Relaxed surfaces of MnRu3 (Pm-3m)

Miller indices refer to the conventional cell with roughly a = 3.8 Å. A slab's termination, or an adsorbate's site, needn't be the most stable one. Unless it was free, the lattice is the bulk crystal's, which may come from another functional.

A (111) slab (5 Mn and 15 Ru atoms, net moment 7.2 μB), relaxed in r2SCAN:
20
Lattice="5.3582 0 0 2.6791 4.6403 0 0 0 23.1699" pbc="T T F"
Mn 0 0 7.205
Ru 2.679 0.018 7.284
Ru 1.355 2.311 7.284
Ru 4.003 2.311 7.284
Ru 1.364 0.787 9.38
Ru 3.994 0.787 9.38
Ru 2.679 3.065 9.38
Mn 5.358 3.094 9.431
Mn 2.679 1.547 11.585
Ru 5.358 1.547 11.585
Ru 4.019 3.867 11.585
Ru 6.698 3.867 11.585
Mn 0 0 13.739
Ru 2.679 0.028 13.79
Ru 1.364 2.306 13.79
Ru 3.994 2.306 13.79
Ru 1.355 0.782 15.886
Ru 4.003 0.782 15.886
Ru 2.679 3.076 15.886
Mn 5.358 3.094 15.964

A (221) slab (18 Mn and 54 Ru atoms, net moment 22.7 μB), relaxed in r2SCAN:
72
Lattice="5.3582 0 0 0 16.0746 0 0 0 25.7865" pbc="T T F"
Ru 1.331 1.283 7.35
Ru 4.027 1.283 7.35
Mn 0 7.15 7.914
Ru 0 15.23 7.937
Mn 2.679 15.191 7.885
Ru 2.679 7.06 7.996
Ru 1.365 4.917 8.558
Ru 3.994 4.917 8.558
Ru 1.35 12.974 8.551
Ru 4.008 12.974 8.551
Ru 0 2.692 9.016
Mn 0 10.675 9.084
Ru 2.679 10.769 9.14
Mn 2.679 2.657 9.163
Ru 1.322 0.469 9.74
Ru 4.036 0.469 9.74
Ru 1.376 8.505 9.692
Ru 3.982 8.505 9.692
Ru 0 6.218 10.354
Mn 2.679 6.228 10.411
Mn 0 14.301 10.412
Ru 2.679 14.28 10.367
Ru 1.346 4.005 11.007
Ru 4.012 4.005 11.007
Ru 1.357 12.061 10.963
Ru 4.001 12.061 10.963
Mn 0 1.796 11.648
Ru 0 9.805 11.619
Mn 2.679 9.842 11.633
Ru 2.679 1.783 11.676
Ru 1.332 7.609 12.219
Ru 4.026 7.609 12.219
Ru 1.335 15.634 12.289
Ru 4.023 15.634 12.289
Mn 0 5.358 12.893
Ru 2.679 5.358 12.893
Ru 0 13.396 12.893
Mn 2.679 13.396 12.893
Ru 1.335 11.157 13.497
Ru 4.023 11.157 13.497
Ru 1.332 3.107 13.567
Ru 4.026 3.107 13.567
Mn 0 8.92 14.139
Ru 2.679 8.933 14.111
Ru 0 0.911 14.168
Mn 2.679 0.875 14.153
Ru 1.346 6.712 14.78
Ru 4.012 6.712 14.78
Ru 1.357 14.73 14.823
Ru 4.001 14.73 14.823
Ru 0 4.499 15.433
Mn 2.679 4.488 15.375
Mn 0 12.49 15.374
Ru 2.679 12.511 15.419
Ru 1.322 10.247 16.047
Ru 4.036 10.247 16.047
Ru 1.376 2.212 16.094
Ru 3.982 2.212 16.094
Mn 2.679 8.059 16.624
Ru 2.679 16.022 16.647
Mn 0 0.041 16.703
Ru 0 8.025 16.77
Ru 1.365 5.799 17.228
Ru 3.994 5.799 17.228
Ru 1.35 13.817 17.235
Ru 4.008 13.817 17.235
Ru 2.679 3.657 17.791
Ru 0 11.561 17.849
Mn 0 3.566 17.872
Mn 2.679 11.6 17.901
Ru 1.331 9.434 18.436
Ru 4.027 9.434 18.436

A (110) slab (4 Mn and 12 Ru atoms, net moment 4.5 μB), relaxed in r2SCAN with the first 8 atoms held:
16
Lattice="3.7888 0 0 0 5.3582 0 0 0 23.7969" pbc="T T F"
Ru 0 0 9.889
Mn 0 2.679 9.889
Ru 1.894 1.34 11.229
Ru 1.894 4.019 11.229
Mn 0 0 12.568
Ru 0 2.679 12.568
Ru 1.894 1.34 13.908
Ru 1.894 4.019 13.908
Mn 0 0 7.286
Ru 0 2.679 7.337
Ru 1.894 1.373 8.506
Ru 1.894 3.985 8.506
Mn 0 2.679 15.195
Ru 0 0 15.37
Ru 1.894 1.369 16.437
Ru 1.894 3.989 16.437

A (211) slab (14 Mn and 42 Ru atoms, net moment 15.4 μB), relaxed in r2SCAN:
56
Lattice="5.3582 0 0 0 13.1249 0 0 0 25.2475" pbc="T T F"
Ru 1.369 13.109 7.369
Ru 3.99 13.109 7.369
Mn 0 2.178 7.981
Ru 2.679 2.111 8.081
Mn 0 8.785 8.087
Ru 2.679 8.843 8.108
Ru 1.353 4.343 8.818
Ru 4.005 4.343 8.818
Ru 1.368 10.961 8.755
Ru 3.991 10.961 8.755
Ru 0 0.002 9.531
Ru 0 6.501 9.499
Mn 2.679 6.578 9.508
Mn 2.679 0.034 9.626
Ru 1.348 2.21 10.306
Ru 4.01 2.21 10.306
Ru 1.36 8.727 10.306
Ru 3.998 8.727 10.306
Ru 2.679 4.388 11.034
Mn 0 4.362 11.102
Mn 0 10.925 11.085
Ru 2.679 10.946 11.06
Ru 1.315 6.567 11.826
Ru 4.044 6.567 11.826
Ru 1.336 13.122 11.869
Ru 4.022 13.122 11.869
Ru 0 2.187 12.624
Mn 2.679 2.187 12.624
Ru 0 8.75 12.624
Mn 2.679 8.75 12.624
Ru 1.336 4.378 13.379
Ru 4.022 4.378 13.379
Ru 1.315 10.933 13.422
Ru 4.044 10.933 13.422
Mn 0 0.013 14.146
Mn 0 6.575 14.163
Ru 2.679 6.554 14.187
Ru 2.679 13.112 14.214
Ru 1.348 2.165 14.941
Ru 4.01 2.165 14.941
Ru 1.36 8.773 14.942
Ru 3.998 8.773 14.942
Mn 2.679 4.341 15.622
Ru 0 4.373 15.717
Mn 2.679 10.922 15.739
Ru 0 10.999 15.749
Ru 1.353 0.032 16.429
Ru 4.005 0.032 16.429
Ru 1.368 6.539 16.492
Ru 3.991 6.539 16.492
Ru 2.679 8.657 17.139
Ru 2.679 2.264 17.166
Mn 0 8.715 17.16
Mn 0 2.197 17.267
Ru 1.369 4.391 17.878
Ru 3.99 4.391 17.878
